Relaxed structures: I-42d CuAlSe2(101) on P-3m1 Ho2O2Se(0001)

3 cells of CuAlSe2(101) on 8 of Ho2O2Se(0001), with [11-1] along [1-100]; the film is strained by −0.5% and −3.1% in the plane and +1.7% along its normal. The learned potential PET-MAD placed the film on the substrate, for up to three pairs of terminations. DFT then relaxed up to 6 Å on each side of the interface, with the rest of the substrate held and the rest of the film rigid, and the same atoms of each slab alone.

The interface (30 Al, 30 Cu, 48 Ho, 48 O and 84 Se atoms), relaxed in r2SCAN+rVV10:
240
Lattice="0 6.5639 0 -15.1587 0 0 0 0 60.48" pbc="T T F"
O -11.369 2.188 7.814
O -7.579 2.188 7.814
O -3.79 2.188 7.814
O 0 2.188 7.814
O -13.264 5.47 7.814
O -9.474 5.47 7.814
O -5.684 5.47 7.814
O -1.895 5.47 7.814
Ho -13.265 1.093 8.389
Ho -9.476 1.093 8.389
Ho -5.686 1.093 8.389
Ho -1.896 1.093 8.389
Ho -11.37 4.375 8.389
Ho -7.581 4.375 8.389
Ho -3.791 4.375 8.389
Ho -0.001 4.375 8.389
Se -11.37 0.002 10.389
Se -7.58 0.002 10.389
Se -3.79 0.002 10.389
Se -0.001 0.002 10.389
Se -13.264 3.284 10.389
Se -9.475 3.284 10.389
Se -5.685 3.284 10.389
Se -1.895 3.284 10.389
Ho -11.373 2.187 12.388
Ho -7.583 2.187 12.388
Ho -3.794 2.187 12.388
Ho -0.004 2.187 12.388
Ho -13.268 5.468 12.388
Ho -9.478 5.468 12.388
Ho -5.689 5.468 12.388
Ho -1.899 5.468 12.388
O -13.264 1.094 12.97
O -9.474 1.094 12.97
O -5.684 1.094 12.97
O -1.895 1.094 12.97
O -11.369 4.376 12.97
O -7.579 4.376 12.97
O -3.79 4.376 12.97
O 0 4.376 12.97
O -11.369 2.188 14.662
O -7.579 2.188 14.662
O -3.79 2.188 14.662
O 0 2.188 14.662
O -13.264 5.47 14.662
O -9.474 5.47 14.662
O -5.684 5.47 14.662
O -1.895 5.47 14.662
Ho -13.264 1.094 15.223
Ho -9.474 1.094 15.223
Ho -5.684 1.094 15.223
Ho -1.895 1.094 15.223
Ho -11.369 4.376 15.223
Ho -7.579 4.376 15.223
Ho -3.79 4.376 15.223
Ho 0 4.376 15.223
Se -11.369 0 17.188
Se -7.579 0 17.188
Se -3.79 0 17.188
Se 0 0 17.188
Se -13.264 3.282 17.188
Se -9.474 3.282 17.188
Se -5.684 3.282 17.188
Se -1.895 3.282 17.188
Ho -11.369 2.188 19.153
Ho -7.579 2.188 19.153
Ho -3.79 2.188 19.153
Ho 0 2.188 19.153
Ho -13.264 5.47 19.153
Ho -9.474 5.47 19.153
Ho -5.684 5.47 19.153
Ho -1.895 5.47 19.153
O -13.264 1.094 19.714
O -9.474 1.094 19.714
O -5.684 1.094 19.714
O -1.895 1.094 19.714
O -11.369 4.376 19.714
O -7.579 4.376 19.714
O -3.79 4.376 19.714
O 0 4.376 19.714
O -11.369 2.188 21.406
O -7.579 2.188 21.406
O -3.79 2.188 21.406
O 0 2.188 21.406
O -13.264 5.47 21.406
O -9.474 5.47 21.406
O -5.684 5.47 21.406
O -1.895 5.47 21.406
Ho -13.26 1.089 21.965
Ho -9.477 1.098 21.965
Ho -5.682 1.095 21.962
Ho -1.895 1.099 21.974
Ho -11.365 4.381 21.972
Ho -7.567 4.38 21.957
Ho -3.787 4.375 21.962
Ho -0.011 4.375 21.974
Se -7.6 0.029 23.86
Se -9.439 3.319 23.872
Se -5.622 3.278 23.905
Se -15.11 6.549 23.919
Se -11.434 0.044 24.04
Se -13.239 3.208 23.988
Se -1.954 3.327 23.953
Se -3.766 6.536 23.955
Ho -7.525 2.217 25.842
Ho -5.762 5.481 25.783
Ho -0.093 2.17 25.888
Ho -11.103 2.359 25.878
Ho -9.403 5.561 25.919
Ho -1.74 5.588 25.899
Ho -3.853 2.092 25.99
Ho -13.314 5.228 26.014
O -7.519 4.362 26.237
O -5.758 1.037 26.305
O -1.893 1.167 26.255
O -0.104 4.306 26.319
O -11.195 4.436 26.365
O -9.385 1.208 26.453
O -14.303 0.364 27.045
O -4.106 4.323 26.967
Se -13.116 2.873 28.196
Se -3.693 0.642 28.545
Al -13.958 0.713 28.722
Al -3.834 4.841 28.656
Se -8.803 5.231 28.776
Se -6.853 1.843 29.284
Se -1.769 3.863 29.322
Se -11.935 6.191 29.347
Al -8.591 3.252 29.921
Al -2.345 1.706 30.144
Al -12.414 4.048 30.147
Al -7.283 6.26 30.199
Se -0.282 0.615 30.628
Se -5.323 4.956 30.65
Se -10.589 2.682 30.936
Cu -5.972 2.78 31.338
Cu -0.878 4.934 31.294
Cu -11.026 0.374 31.428
Se -3.843 1.727 32.031
Se -13.945 3.916 31.99
Se -8.838 6.122 32.05
Cu -14.487 1.655 32.592
Cu -9.364 3.842 32.595
Cu -4.344 6.012 32.605
Se -12.441 0.59 33.326
Se -7.331 2.774 33.307
Se -2.27 4.967 33.277
Al -7.842 0.542 33.915
Al -2.789 2.73 33.915
Al -12.895 4.918 33.915
Se -0.756 1.657 34.547
Se -10.862 3.845 34.547
Se -5.809 6.033 34.547
Al -11.361 1.623 35.197
Al -6.308 3.811 35.197
Al -1.255 5.999 35.197
Se -9.322 0.548 35.796
Se -4.269 2.736 35.796
Se -14.375 4.924 35.796
Cu -4.801 0.504 36.464
Cu -14.906 2.692 36.464
Cu -9.853 4.88 36.464
Se -12.847 1.627 37.074
Se -7.794 3.815 37.074
Se -2.741 6.003 37.074
Cu -8.338 1.58 37.731
Cu -3.285 3.768 37.731
Cu -13.39 5.956 37.731
Se -6.277 0.531 38.356
Se -1.224 2.719 38.356
Se -11.33 4.907 38.356
Al -1.758 0.498 38.976
Al -11.864 2.687 38.976
Al -6.811 4.875 38.976
Se -9.831 1.613 39.607
Se -4.778 3.801 39.607
Se -14.884 5.989 39.607
Al -5.277 1.579 40.258
Al -0.225 3.767 40.258
Al -10.33 5.955 40.258
Se -3.238 0.504 40.856
Se -13.344 2.692 40.856
Se -8.291 4.88 40.856
Cu -13.876 0.46 41.525
Cu -8.823 2.648 41.525
Cu -3.77 4.836 41.525
Se -6.763 1.583 42.135
Se -1.71 3.771 42.135
Se -11.816 5.959 42.135
Cu -2.254 1.536 42.791
Cu -12.36 3.724 42.791
Cu -7.307 5.912 42.791
Se -0.193 0.487 43.417
Se -10.299 2.675 43.417
Se -5.246 4.863 43.417
Al -10.833 0.455 44.036
Al -5.78 2.643 44.036
Al -0.728 4.831 44.036
Se -3.748 1.569 44.668
Se -13.853 3.757 44.668
Se -8.8 5.945 44.668
Al -14.352 1.535 45.318
Al -9.299 3.723 45.318
Al -4.247 5.911 45.318
Se -12.313 0.46 45.917
Se -7.26 2.648 45.917
Se -2.208 4.836 45.917
Cu -7.792 0.416 46.585
Cu -2.739 2.604 46.585
Cu -12.845 4.792 46.585
Se -0.679 1.539 47.195
Se -10.785 3.727 47.195
Se -5.732 5.915 47.195
Cu -11.305 1.481 47.841
Cu -6.252 3.669 47.841
Cu -1.199 5.857 47.841
Se -9.253 0.432 48.484
Se -4.2 2.62 48.484
Se -14.306 4.808 48.484
Al -4.726 0.399 49.095
Al -14.832 2.587 49.095
Al -9.779 4.775 49.095
Se -12.811 1.44 49.697
Se -7.758 3.628 49.697
Se -2.705 5.816 49.697
Al -8.341 1.429 50.499
Al -3.288 3.617 50.499
Al -13.393 5.805 50.499
Se -6.279 0.208 50.912
Se -1.226 2.396 50.912
Se -11.332 4.584 50.912
Cu -11.217 2.172 51.266
Cu -6.164 4.36 51.266
Cu -1.111 6.548 51.266
Cu -5.304 2.014 51.834
Cu -0.251 4.202 51.834
Cu -10.357 6.39 51.834
Se -9.374 1.677 52.61
Se -4.321 3.865 52.61
Se -14.427 6.053 52.61

The strained slab of I-42d CuAlSe2(101) alone (30 Al, 30 Cu and 60 Se atoms), relaxed in r2SCAN+rVV10:
120
Lattice="0 6.5639 0 -15.1587 0 0 0 0 38.4" pbc="T T F"
Se -3.344 0.711 7.023
Se -13.45 2.899 7.023
Se -8.397 5.087 7.023
Se -6.746 1.757 8.039
Se -1.693 3.945 8.039
Se -11.799 6.133 8.039
Al -13.624 0.989 8.264
Al -8.572 3.177 8.264
Al -3.519 5.365 8.264
Al -2.33 1.811 8.823
Al -12.436 3.999 8.823
Al -7.383 6.187 8.823
Se -0.355 0.606 9.586
Se -10.461 2.794 9.586
Se -5.408 4.982 9.586
Cu -10.993 0.497 10.083
Cu -5.94 2.686 10.083
Cu -0.887 4.873 10.083
Se -3.784 1.764 10.754
Se -13.889 3.952 10.754
Se -8.836 6.14 10.754
Cu -14.393 1.7 11.385
Cu -9.341 3.888 11.385
Cu -4.288 6.076 11.385
Se -12.359 0.605 12.058
Se -7.306 2.792 12.058
Se -2.253 4.98 12.058
Al -7.811 0.559 12.67
Al -2.758 2.747 12.67
Al -12.864 4.935 12.67
Se -0.725 1.673 13.302
Se -10.831 3.861 13.302
Se -5.778 6.049 13.302
Al -11.33 1.639 13.952
Al -6.277 3.827 13.952
Al -1.224 6.015 13.952
Se -9.291 0.565 14.55
Se -4.238 2.752 14.55
Se -14.344 4.941 14.55
Cu -4.769 0.52 15.219
Cu -14.875 2.708 15.219
Cu -9.822 4.896 15.219
Se -12.816 1.643 15.829
Se -7.763 3.831 15.829
Se -2.71 6.019 15.829
Cu -8.306 1.597 16.486
Cu -3.253 3.785 16.486
Cu -13.359 5.973 16.486
Se -6.246 0.548 17.111
Se -1.193 2.736 17.111
Se -11.299 4.924 17.111
Al -1.727 0.515 17.73
Al -11.833 2.703 17.73
Al -6.78 4.891 17.73
Se -9.8 1.629 18.362
Se -4.747 3.817 18.362
Se -14.853 6.005 18.362
Al -5.246 1.595 19.012
Al -0.193 3.783 19.012
Al -10.299 5.971 19.012
Se -3.207 0.521 19.611
Se -13.313 2.709 19.611
Se -8.26 4.897 19.611
Cu -13.844 0.476 20.279
Cu -8.791 2.664 20.279
Cu -3.739 4.852 20.279
Se -6.732 1.599 20.889
Se -1.679 3.787 20.889
Se -11.785 5.975 20.889
Cu -2.223 1.553 21.546
Cu -12.328 3.741 21.546
Cu -7.276 5.929 21.546
Se -0.162 0.504 22.172
Se -10.268 2.692 22.172
Se -5.215 4.88 22.172
Al -10.802 0.471 22.79
Al -5.749 2.659 22.79
Al -0.696 4.847 22.79
Se -3.716 1.585 23.422
Se -13.822 3.773 23.422
Se -8.769 5.961 23.422
Al -14.321 1.551 24.073
Al -9.268 3.739 24.073
Al -4.215 5.927 24.073
Se -12.282 0.477 24.671
Se -7.229 2.665 24.671
Se -2.176 4.853 24.671
Cu -7.761 0.432 25.34
Cu -2.708 2.62 25.34
Cu -12.813 4.808 25.34
Se -0.648 1.555 25.95
Se -10.754 3.743 25.95
Se -5.701 5.931 25.95
Cu -11.274 1.498 26.595
Cu -6.221 3.686 26.595
Cu -1.168 5.874 26.595
Se -9.222 0.449 27.238
Se -4.169 2.636 27.238
Se -14.275 4.824 27.238
Al -4.695 0.416 27.849
Al -14.801 2.604 27.849
Al -9.748 4.792 27.849
Se -12.78 1.456 28.452
Se -7.727 3.644 28.452
Se -2.674 5.832 28.452
Al -8.309 1.446 29.253
Al -3.257 3.634 29.253
Al -13.362 5.822 29.253
Se -6.248 0.224 29.666
Se -1.195 2.412 29.666
Se -11.301 4.6 29.666
Cu -1.08 0 30.021
Cu -11.185 2.188 30.021
Cu -6.133 4.376 30.021
Cu -5.273 2.031 30.588
Cu -0.22 4.219 30.588
Cu -10.326 6.407 30.588
Se -9.343 1.694 31.364
Se -4.29 3.882 31.364
Se -14.396 6.07 31.364

The interface (30 Al, 30 Cu, 48 Ho, 48 O and 84 Se atoms), relaxed in r2SCAN+rVV10:
240
Lattice="0 6.5639 0 -15.1587 0 0 0 0 60.48" pbc="T T F"
O -11.369 2.188 7.716
O -7.579 2.188 7.716
O -3.79 2.188 7.716
O 0 2.188 7.716
O -13.264 5.47 7.716
O -9.474 5.47 7.716
O -5.684 5.47 7.716
O -1.895 5.47 7.716
Ho -13.265 1.093 8.292
Ho -9.476 1.093 8.292
Ho -5.686 1.093 8.292
Ho -1.896 1.093 8.292
Ho -11.37 4.375 8.292
Ho -7.581 4.375 8.292
Ho -3.791 4.375 8.292
Ho -0.001 4.375 8.292
Se -11.37 0.002 10.292
Se -7.58 0.002 10.292
Se -3.79 0.002 10.292
Se -0.001 0.002 10.292
Se -13.264 3.284 10.292
Se -9.475 3.284 10.292
Se -5.685 3.284 10.292
Se -1.895 3.284 10.292
Ho -11.373 2.187 12.291
Ho -7.583 2.187 12.291
Ho -3.794 2.187 12.291
Ho -0.004 2.187 12.291
Ho -13.268 5.468 12.291
Ho -9.478 5.468 12.291
Ho -5.689 5.468 12.291
Ho -1.899 5.468 12.291
O -13.264 1.094 12.873
O -9.474 1.094 12.873
O -5.684 1.094 12.873
O -1.895 1.094 12.873
O -11.369 4.376 12.873
O -7.579 4.376 12.873
O -3.79 4.376 12.873
O 0 4.376 12.873
O -11.369 2.188 14.565
O -7.579 2.188 14.565
O -3.79 2.188 14.565
O 0 2.188 14.565
O -13.264 5.47 14.565
O -9.474 5.47 14.565
O -5.684 5.47 14.565
O -1.895 5.47 14.565
Ho -13.264 1.094 15.126
Ho -9.474 1.094 15.126
Ho -5.684 1.094 15.126
Ho -1.895 1.094 15.126
Ho -11.369 4.376 15.126
Ho -7.579 4.376 15.126
Ho -3.79 4.376 15.126
Ho 0 4.376 15.126
Se -11.369 0 17.091
Se -7.579 0 17.091
Se -3.79 0 17.091
Se 0 0 17.091
Se -13.264 3.282 17.091
Se -9.474 3.282 17.091
Se -5.684 3.282 17.091
Se -1.895 3.282 17.091
Ho -11.369 2.188 19.055
Ho -7.579 2.188 19.055
Ho -3.79 2.188 19.055
Ho 0 2.188 19.055
Ho -13.264 5.47 19.055
Ho -9.474 5.47 19.055
Ho -5.684 5.47 19.055
Ho -1.895 5.47 19.055
O -13.264 1.094 19.617
O -9.474 1.094 19.617
O -5.684 1.094 19.617
O -1.895 1.094 19.617
O -11.369 4.376 19.617
O -7.579 4.376 19.617
O -3.79 4.376 19.617
O 0 4.376 19.617
O -11.369 2.188 21.309
O -7.579 2.188 21.309
O -3.79 2.188 21.309
O 0 2.188 21.309
O -13.264 5.47 21.309
O -9.474 5.47 21.309
O -5.684 5.47 21.309
O -1.895 5.47 21.309
Ho -13.261 1.097 21.867
Ho -9.473 1.09 21.872
Ho -5.682 1.091 21.872
Ho -1.899 1.095 21.871
Ho -11.37 4.377 21.87
Ho -7.579 4.377 21.864
Ho -3.788 4.379 21.874
Ho 0.001 4.371 21.873
Se -11.412 0.012 23.833
Se -13.251 3.272 23.845
Se -9.47 3.286 23.811
Se -1.896 3.265 23.827
Se -7.543 6.535 23.814
Se -15.148 0.005 23.862
Se -3.781 0.02 23.854
Se -5.693 3.3 23.851
Ho -7.57 2.125 25.748
Ho -9.522 5.482 25.733
Ho -11.292 2.229 25.823
Ho -3.855 2.237 25.836
Ho 0.001 2.19 25.792
Ho -13.271 5.434 25.847
Ho -1.852 5.434 25.789
Ho -5.631 5.476 25.869
O -9.402 1.05 26.17
O -15.135 4.277 26.261
O -11.391 4.418 26.337
O -3.685 4.423 26.251
O -13.243 1.133 26.446
O -5.71 1.059 26.367
O -1.986 1.182 26.441
O -7.673 4.367 26.366
Cu -2.388 0.762 28.3
Cu -12.969 1.646 28.315
Cu -7.798 4.554 28.29
Se -5.515 3.908 28.636
Se -10.632 1.858 28.716
Se -0.369 6.031 28.656
Cu -6.045 1.976 29.826
Cu -0.972 4.124 29.83
Cu -11.195 6.449 29.774
Se -4.081 0.635 29.922
Se -14.269 2.69 30.002
Se -9.258 5.042 30.011
Al -4.706 4.939 30.552
Al -14.897 0.482 30.656
Al -9.838 2.803 30.664
Se -7.776 1.726 31.334
Se -2.701 3.87 31.336
Se -12.835 6 31.348
Al -3.15 1.617 31.923
Al -13.255 3.741 31.923
Al -8.184 6.03 31.93
Se -6.13 4.975 32.496
Se -1.142 0.54 32.579
Se -11.23 2.715 32.594
Cu -11.734 0.455 33.206
Cu -6.648 2.732 33.21
Cu -1.617 4.856 33.227
Se -4.621 1.597 33.815
Se -14.727 3.785 33.815
Se -9.674 5.973 33.815
Cu -0.111 1.55 34.472
Cu -10.217 3.738 34.472
Cu -5.164 5.926 34.472
Se -13.21 0.501 35.097
Se -8.157 2.689 35.097
Se -3.104 4.877 35.097
Al -8.691 0.469 35.716
Al -3.638 2.656 35.716
Al -13.744 4.845 35.716
Se -1.605 1.583 36.348
Se -11.711 3.771 36.348
Se -6.658 5.959 36.348
Al -12.21 1.549 36.998
Al -7.157 3.737 36.998
Al -2.104 5.925 36.998
Se -10.171 0.474 37.597
Se -5.118 2.662 37.597
Se -0.065 4.85 37.597
Cu -5.649 0.43 38.265
Cu -0.597 2.618 38.265
Cu -10.702 4.806 38.265
Se -13.696 1.553 38.875
Se -8.643 3.741 38.875
Se -3.59 5.929 38.875
Cu -9.186 1.506 39.532
Cu -4.133 3.694 39.532
Cu -14.239 5.882 39.532
Se -7.126 0.457 40.158
Se -2.073 2.645 40.158
Se -12.179 4.833 40.158
Al -2.607 0.425 40.776
Al -12.713 2.613 40.776
Al -7.66 4.801 40.776
Se -10.68 1.539 41.408
Se -5.627 3.727 41.408
Se -0.574 5.915 41.408
Al -6.126 1.505 42.059
Al -1.073 3.693 42.059
Al -11.179 5.881 42.059
Se -4.087 0.43 42.657
Se -14.193 2.618 42.657
Se -9.14 4.806 42.657
Cu -14.724 0.386 43.326
Cu -9.671 2.574 43.326
Cu -4.619 4.762 43.326
Se -7.612 1.509 43.936
Se -2.559 3.697 43.936
Se -12.665 5.885 43.936
Cu -3.103 1.463 44.592
Cu -13.208 3.65 44.592
Cu -8.155 5.838 44.592
Se -1.042 0.413 45.218
Se -11.148 2.601 45.218
Se -6.095 4.789 45.218
Al -11.682 0.381 45.837
Al -6.629 2.569 45.837
Al -1.576 4.757 45.837
Se -4.596 1.495 46.469
Se -14.702 3.683 46.469
Se -9.649 5.871 46.469
Al -0.043 1.461 47.119
Al -10.148 3.649 47.119
Al -5.095 5.837 47.119
Se -13.171 0.367 47.701
Se -8.118 2.555 47.701
Se -3.066 4.742 47.701
Cu -8.566 0.309 48.421
Cu -3.513 2.497 48.421
Cu -13.619 4.685 48.421
Se -1.495 1.36 49.002
Se -11.601 3.548 49.002
Se -6.548 5.736 49.002
Cu -12.345 1.314 49.755
Cu -7.292 3.502 49.755
Cu -2.239 5.69 49.755
Se -10.195 0.275 50.16
Se -5.142 2.463 50.16
Se -0.089 4.651 50.16
Al -5.541 0.207 50.943
Al -0.488 2.394 50.943
Al -10.594 4.582 50.943
Al -8.585 1.393 51.445
Al -3.532 3.581 51.445
Al -13.637 5.769 51.445
Se -13.608 1.496 51.757
Se -8.555 3.684 51.757
Se -3.502 5.872 51.757
Se -7.059 0.254 52.717
Se -2.006 2.442 52.717
Se -12.112 4.63 52.717

The strained slab of I-42d CuAlSe2(101) alone (30 Al, 30 Cu and 60 Se atoms), relaxed in r2SCAN+rVV10:
120
Lattice="0 6.5639 0 -15.1587 0 0 0 0 38.4" pbc="T T F"
Se -10.337 1.779 7.047
Se -5.284 3.967 7.047
Se -0.231 6.155 7.047
Cu -2.274 0.124 7.785
Cu -12.379 2.312 7.786
Cu -7.326 4.5 7.785
Cu -11.165 0.073 8.399
Cu -6.112 2.262 8.399
Cu -1.059 4.45 8.399
Se -4.279 0.628 8.721
Se -14.385 2.816 8.721
Se -9.331 5.003 8.721
Al -14.861 0.486 9.169
Al -9.808 2.674 9.169
Al -4.755 4.862 9.169
Se -7.743 1.671 9.956
Se -2.691 3.859 9.956
Se -12.796 6.047 9.956
Al -3.114 1.593 10.584
Al -13.22 3.781 10.584
Al -8.167 5.969 10.584
Se -1.075 0.525 11.168
Se -11.181 2.713 11.168
Se -6.128 4.901 11.168
Cu -11.711 0.482 11.849
Cu -6.658 2.671 11.849
Cu -1.605 4.858 11.849
Se -4.605 1.584 12.454
Se -14.711 3.772 12.454
Se -9.658 5.96 12.454
Cu -0.096 1.537 13.11
Cu -10.201 3.725 13.11
Cu -5.149 5.913 13.11
Se -13.194 0.488 13.736
Se -8.141 2.676 13.736
Se -3.088 4.864 13.736
Al -8.675 0.455 14.355
Al -3.622 2.643 14.355
Al -13.728 4.831 14.355
Se -1.589 1.57 14.987
Se -11.695 3.758 14.987
Se -6.642 5.946 14.987
Al -12.194 1.536 15.637
Al -7.141 3.724 15.637
Al -2.088 5.912 15.637
Se -10.155 0.461 16.236
Se -5.102 2.649 16.236
Se -0.049 4.837 16.236
Cu -5.634 0.417 16.904
Cu -0.581 2.605 16.904
Cu -10.687 4.793 16.904
Se -13.68 1.54 17.514
Se -8.627 3.728 17.514
Se -3.574 5.916 17.514
Cu -9.171 1.493 18.171
Cu -4.118 3.681 18.171
Cu -14.223 5.869 18.171
Se -7.11 0.444 18.796
Se -2.057 2.632 18.796
Se -12.163 4.82 18.796
Al -2.592 0.411 19.415
Al -12.697 2.599 19.415
Al -7.644 4.787 19.415
Se -10.664 1.526 20.047
Se -5.612 3.714 20.047
Se -0.559 5.902 20.047
Al -6.111 1.492 20.697
Al -1.058 3.68 20.697
Al -11.163 5.868 20.697
Se -4.072 0.417 21.296
Se -14.177 2.605 21.296
Se -9.124 4.793 21.296
Cu -14.709 0.373 21.964
Cu -9.656 2.561 21.964
Cu -4.603 4.749 21.964
Se -7.596 1.496 22.575
Se -2.543 3.684 22.575
Se -12.649 5.872 22.575
Cu -3.087 1.449 23.231
Cu -13.193 3.637 23.231
Cu -8.14 5.825 23.231
Se -1.027 0.4 23.857
Se -11.132 2.588 23.857
Se -6.08 4.776 23.857
Al -11.666 0.367 24.476
Al -6.614 2.555 24.476
Al -1.561 4.744 24.476
Se -4.581 1.482 25.107
Se -14.686 3.67 25.107
Se -9.633 5.858 25.107
Al -0.027 1.448 25.758
Al -10.133 3.636 25.758
Al -5.08 5.824 25.758
Se -13.156 0.353 26.34
Se -8.103 2.541 26.34
Se -3.05 4.729 26.34
Cu -8.55 0.296 27.06
Cu -3.497 2.484 27.06
Cu -13.603 4.672 27.06
Se -1.479 1.347 27.64
Se -11.585 3.535 27.64
Se -6.532 5.723 27.64
Cu -12.329 1.301 28.393
Cu -7.276 3.489 28.393
Cu -2.223 5.677 28.393
Se -10.179 0.262 28.799
Se -5.127 2.45 28.799
Se -0.074 4.638 28.799
Al -5.525 0.193 29.581
Al -0.472 2.381 29.581
Al -10.578 4.569 29.581
Al -8.569 1.379 30.084
Al -3.516 3.567 30.084
Al -13.622 5.755 30.084
Se -13.592 1.483 30.395
Se -8.539 3.671 30.395
Se -3.486 5.859 30.395
Se -7.043 0.241 31.355
Se -1.99 2.429 31.355
Se -12.096 4.617 31.355
